Relaxed structures from a DFT study of interstitial F in amorphous In2O3

They can include metastable forms and reference structures, such as a clean host or a free molecule. Learned potentials proposed many of the starting structures, and made any amorphous part.

A periodic cell (FIn72O108, charge -1), relaxed in r2SCAN:
181
Lattice="13.4625 0 0 0 13.4625 0 0 0 13.4625" pbc="T T T"
In 5.365 3.247 0.034
O 4.002 8.323 0.045
O 11.692 6.84 0.204
In 0.68 2.904 0.273
O 7.267 7.115 0.281
O 12.445 9.504 0.301
O 9.517 4.643 0.529
O 3.067 11.205 0.463
In 7.01 13.433 0.52
O 1.065 7.123 0.688
In 4.923 10.323 0.668
In 12.415 0.09 0.823
In 5.317 6.693 0.824
In 8.359 10.662 0.837
O 5.408 1.247 0.89
O 12.593 4.154 0.915
O 10.917 1.656 0.982
O 0.274 11.906 1.121
O 8.227 1.603 1.184
In 10.795 8.364 1.264
O 6.596 4.175 1.447
O 2.47 3.322 1.503
O 2.97 0.3 1.605
In 8.148 5.806 1.626
O 3.423 6.221 1.638
O 5.801 12 1.721
In 12.901 6.039 1.772
In 2.629 8.213 1.866
O 0.067 1.699 1.971
O 8.413 12.402 1.95
In 12.896 10.166 2.341
In 2.127 11.849 2.26
In 9.709 0.46 2.367
In 11.767 2.906 2.507
O 9.622 7.133 2.548
O 4.615 9.19 2.525
O 1.504 9.838 2.557
In 7.797 2.916 2.72
O 10.678 10.02 2.678
In 4.771 0.194 2.771
O 6.25 6.471 2.786
O 12.634 7.976 2.823
O 7.774 9.786 2.783
In 1.979 1.729 2.901
O 11.526 13.034 2.882
In 2.775 4.78 2.968
O 0.903 5.684 3.23
O 9.788 2.235 3.517
O 11.846 4.823 3.498
In 6.344 8.387 3.525
O 8.326 4.829 3.583
In 7.118 11.664 3.653
O 3.675 11.775 3.732
O 1.344 13.301 3.658
O 6.473 0.185 3.904
O 6.261 2.944 4.054
O 2.596 7.937 4.089
In 9.546 8.652 4.086
O 3.629 1.267 4.326
O 12.893 11.168 4.316
O 1.859 3.338 4.364
In 6.294 5.014 4.436
In 10.095 5.499 4.377
In 0.526 7.639 4.365
In 10.764 11.532 4.374
In 12.98 0.085 4.495
O 12.48 2.198 4.498
O 4.16 4.957 4.512
In 3.844 9.753 4.538
O 8.858 12.355 4.667
In 0.089 4.384 4.812
O 7.802 7.939 4.978
O 5.891 10.585 5.154
In 2.809 12.935 5.236
O 10.679 7.184 5.319
O 5.05 8.008 5.29
In 6.562 1.521 5.506
O 10.251 9.938 5.603
In 10.683 1.98 5.651
In 3.432 6.599 5.666
O 1.138 6.189 5.784
O 11.329 13.24 5.779
In 3.27 2.986 5.899
O 10.263 4.095 6.02
O 2.452 10.361 6.036
O 13.257 8.684 6.112
O 8.618 1.668 6.23
In 0.335 10.741 6.193
O 0.927 12.809 6.265
O 6.848 4.519 6.45
In 6.747 8.832 6.525
O 13.066 4.084 6.736
In 8.654 12.858 6.67
O 5.015 2.231 6.798
In 11.173 8.551 6.824
O 6.64 13.375 6.932
O 3.9 12.819 7.021
O 3.77 4.835 7.137
O 1.942 1.925 7.151
In 5.686 11.499 7.223
In 8.581 3.763 7.291
O 7.672 10.676 7.388
O 2.931 7.519 7.466
In 11.482 5.03 7.631
In 0.696 7.21 7.603
O 11.556 1.748 7.687
O 4.976 9.622 7.851
In 2.904 9.629 7.977
O 12.703 11.061 7.992
In 11.817 13.056 7.973
In 0.144 2.555 8.079
In 5.483 3.952 8.051
O 12.091 7.002 8.091
O 9.914 12.302 8.125
In 2.02 13.371 8.067
O 6.955 7.664 8.193
O 9.566 5.405 8.306
In 5.177 0.648 8.38
O 10.045 8.75 8.602
O 0.154 0.354 8.884
O 1.15 5.575 8.876
In 3.14 5.946 8.916
O 1.17 8.838 8.856
O 8.911 2.599 8.976
In 9.06 10.579 9.046
O 2.189 11.404 9.085
O 12.226 3.908 9.294
O 5.481 12.184 9.337
O 5.844 2.258 9.393
O 6.922 4.78 9.383
In 8.201 6.501 9.359
O 3.377 0.68 9.541
In 5.779 8.659 9.639
In 10.787 2.482 9.795
In 0.233 10.399 9.802
O 4.076 4.319 9.892
In 11.221 7.624 9.962
F 8.021 12.689 10.021
O 1.052 2.691 10.067
O 4.302 7.145 10.174
O 11.327 0.599 10.449
O 7.51 9.765 10.409
In 3.09 2.557 10.477
In 7.517 2.697 10.481
In 3.7 12.022 10.488
In 0.305 4.753 10.561
O 4.399 9.948 10.758
O 10.12 11.142 10.764
In 13.445 0.418 10.936
O 6.815 7.147 10.917
In 5.621 5.398 11.031
O 12.305 9.075 10.954
O 9.556 6.948 11.117
O 12.385 6.236 11.182
In 6.656 11.503 11.213
O 13.172 11.767 11.342
O 1.792 6.841 11.53
In 3.159 8.441 11.516
In 9.695 13.075 11.483
O 10.505 3.587 11.603
O 8.604 1.423 11.792
O 1.401 9.56 11.788
O 2.242 12.949 11.784
O 6.702 3.798 11.997
In 7.976 8.345 12.161
O 5.106 12.517 12.179
O 1.374 4.204 12.298
In 11.412 10.612 12.265
O 3.83 2.255 12.362
In 10.713 5.488 12.394
In 0.003 7.89 12.405
O 8.041 12.212 12.691
O 0.068 1.151 12.801
In 1.273 11.349 12.787
O 4.539 5.275 12.872
In 3.715 0.315 13.122
O 6.704 9.918 13.129
In 9.499 2.677 13.215
In 2.452 5.721 13.174
O 10.937 12.463 13.204
O 9.571 9.32 13.256

A periodic cell (FIn72O108, charge -1), relaxed in HSE06:
181
Lattice="13.4625 0 0 0 13.4625 0 0 0 13.4625" pbc="T T T"
In 5.383 3.243 0.01
O 4.004 8.315 0.061
O 11.69 6.83 0.216
In 0.653 2.91 0.285
O 7.236 7.116 0.277
O 12.409 9.5 0.298
O 9.483 4.67 0.469
O 3.071 11.179 0.488
In 7.019 13.439 0.581
O 1.057 7.125 0.694
In 4.921 10.315 0.703
In 12.435 0.087 0.825
In 5.302 6.672 0.826
O 5.414 1.249 0.882
In 8.323 10.667 0.851
O 10.942 1.661 1.002
O 12.605 4.146 0.998
O 0.278 11.893 1.104
O 8.255 1.611 1.169
In 10.771 8.367 1.236
O 6.606 4.168 1.426
O 2.435 3.313 1.526
O 2.982 0.286 1.598
In 8.146 5.818 1.609
O 3.408 6.209 1.631
O 5.8 12.005 1.729
In 12.907 6.048 1.786
In 2.624 8.207 1.868
O 0.073 1.675 1.968
O 8.425 12.407 1.969
In 12.887 10.141 2.34
In 2.116 11.839 2.261
In 9.729 0.466 2.353
O 9.6 7.158 2.512
O 4.609 9.186 2.541
O 1.489 9.829 2.532
In 11.795 2.884 2.553
In 7.824 2.928 2.693
O 10.683 9.994 2.683
In 4.759 0.177 2.774
O 6.252 6.465 2.784
O 12.647 7.965 2.841
O 7.726 9.806 2.77
In 1.976 1.717 2.897
O 11.516 13.013 2.88
In 2.76 4.776 2.969
O 0.904 5.686 3.244
O 9.785 2.224 3.513
O 11.857 4.8 3.55
In 6.336 8.377 3.522
O 8.339 4.838 3.56
In 7.12 11.66 3.681
O 3.648 11.763 3.741
O 1.335 13.292 3.651
O 6.443 0.162 3.918
O 6.309 2.925 4.039
O 2.593 7.945 4.087
In 9.553 8.623 4.076
O 3.607 1.255 4.309
O 12.887 11.154 4.316
O 1.861 3.339 4.377
In 6.288 4.981 4.409
In 10.1 5.443 4.403
In 0.537 7.646 4.372
In 10.758 11.513 4.377
In 12.972 0.055 4.485
O 12.466 2.152 4.509
O 4.166 4.995 4.483
In 3.847 9.756 4.551
O 8.851 12.312 4.706
In 0.111 4.409 4.839
O 7.79 7.999 4.972
O 5.88 10.603 5.181
In 2.801 12.939 5.232
O 10.629 7.151 5.314
O 5.045 8.027 5.289
In 6.582 1.511 5.501
O 10.274 9.901 5.577
In 10.685 1.948 5.671
In 3.437 6.611 5.655
O 1.137 6.203 5.79
O 11.339 13.217 5.777
In 3.245 2.961 5.917
O 10.266 4.059 6.038
O 2.439 10.327 6.04
O 13.244 8.679 6.111
O 8.624 1.648 6.248
In 0.333 10.734 6.191
O 0.942 12.793 6.262
O 6.857 4.497 6.424
In 6.741 8.859 6.524
O 13.059 4.086 6.745
In 8.634 12.827 6.695
O 5.009 2.226 6.761
In 11.162 8.511 6.803
O 6.632 13.372 6.929
O 3.885 12.821 7.015
O 3.773 4.818 7.118
O 1.919 1.91 7.151
In 5.677 11.506 7.237
In 8.582 3.773 7.289
O 7.669 10.695 7.411
O 2.938 7.507 7.46
In 11.472 5.019 7.647
In 0.696 7.216 7.606
O 11.575 1.726 7.692
O 4.973 9.63 7.856
In 5.49 3.944 8.021
In 2.908 9.622 7.971
O 12.744 11.098 7.999
In 11.824 13.053 7.96
In 0.138 2.554 8.084
O 12.088 6.989 8.084
O 9.921 12.299 8.131
In 2.008 13.364 8.074
O 6.987 7.721 8.203
O 9.548 5.449 8.254
In 5.159 0.651 8.359
O 10.099 8.793 8.595
O 1.17 8.855 8.827
O 0.16 0.364 8.917
O 1.161 5.626 8.905
In 3.154 5.931 8.893
O 8.95 2.687 9.004
In 9.069 10.577 9.056
O 2.202 11.404 9.086
O 5.912 2.251 9.309
O 12.216 3.908 9.293
In 8.188 6.501 9.349
O 5.471 12.2 9.331
O 6.893 4.812 9.354
O 3.377 0.701 9.527
In 5.776 8.665 9.64
In 10.799 2.488 9.837
In 0.25 10.399 9.795
O 4.082 4.301 9.866
O 1.077 2.769 10.032
In 11.233 7.644 9.952
F 8.01 12.735 10.053
O 4.304 7.13 10.164
O 7.492 9.792 10.424
O 11.316 0.602 10.462
In 3.08 2.56 10.472
In 7.519 2.683 10.466
In 3.706 12.015 10.48
In 0.298 4.768 10.555
O 4.373 9.925 10.732
O 10.094 11.151 10.791
O 6.818 7.154 10.911
In 13.395 0.376 10.955
In 5.605 5.404 11.008
O 12.315 9.086 10.951
O 9.565 6.952 11.083
O 12.392 6.262 11.177
In 6.663 11.531 11.229
O 13.191 11.746 11.344
In 3.169 8.434 11.53
In 9.691 13.085 11.502
O 10.626 3.594 11.648
O 1.803 6.858 11.559
O 8.682 1.481 11.76
O 1.409 9.554 11.804
O 2.267 12.928 11.797
O 6.665 3.786 11.944
In 7.937 8.36 12.17
O 5.087 12.512 12.152
O 3.837 2.252 12.347
O 1.317 4.234 12.33
In 11.425 10.626 12.253
In 10.705 5.523 12.37
In 0.01 7.896 12.408
O 8.025 12.252 12.716
O 0.068 1.157 12.791
In 1.303 11.34 12.79
O 4.534 5.272 12.864
In 3.728 0.32 13.116
O 6.683 9.941 13.136
In 9.565 2.691 13.217
In 2.444 5.721 13.176
O 10.97 12.481 13.18
O 9.521 9.322 13.268
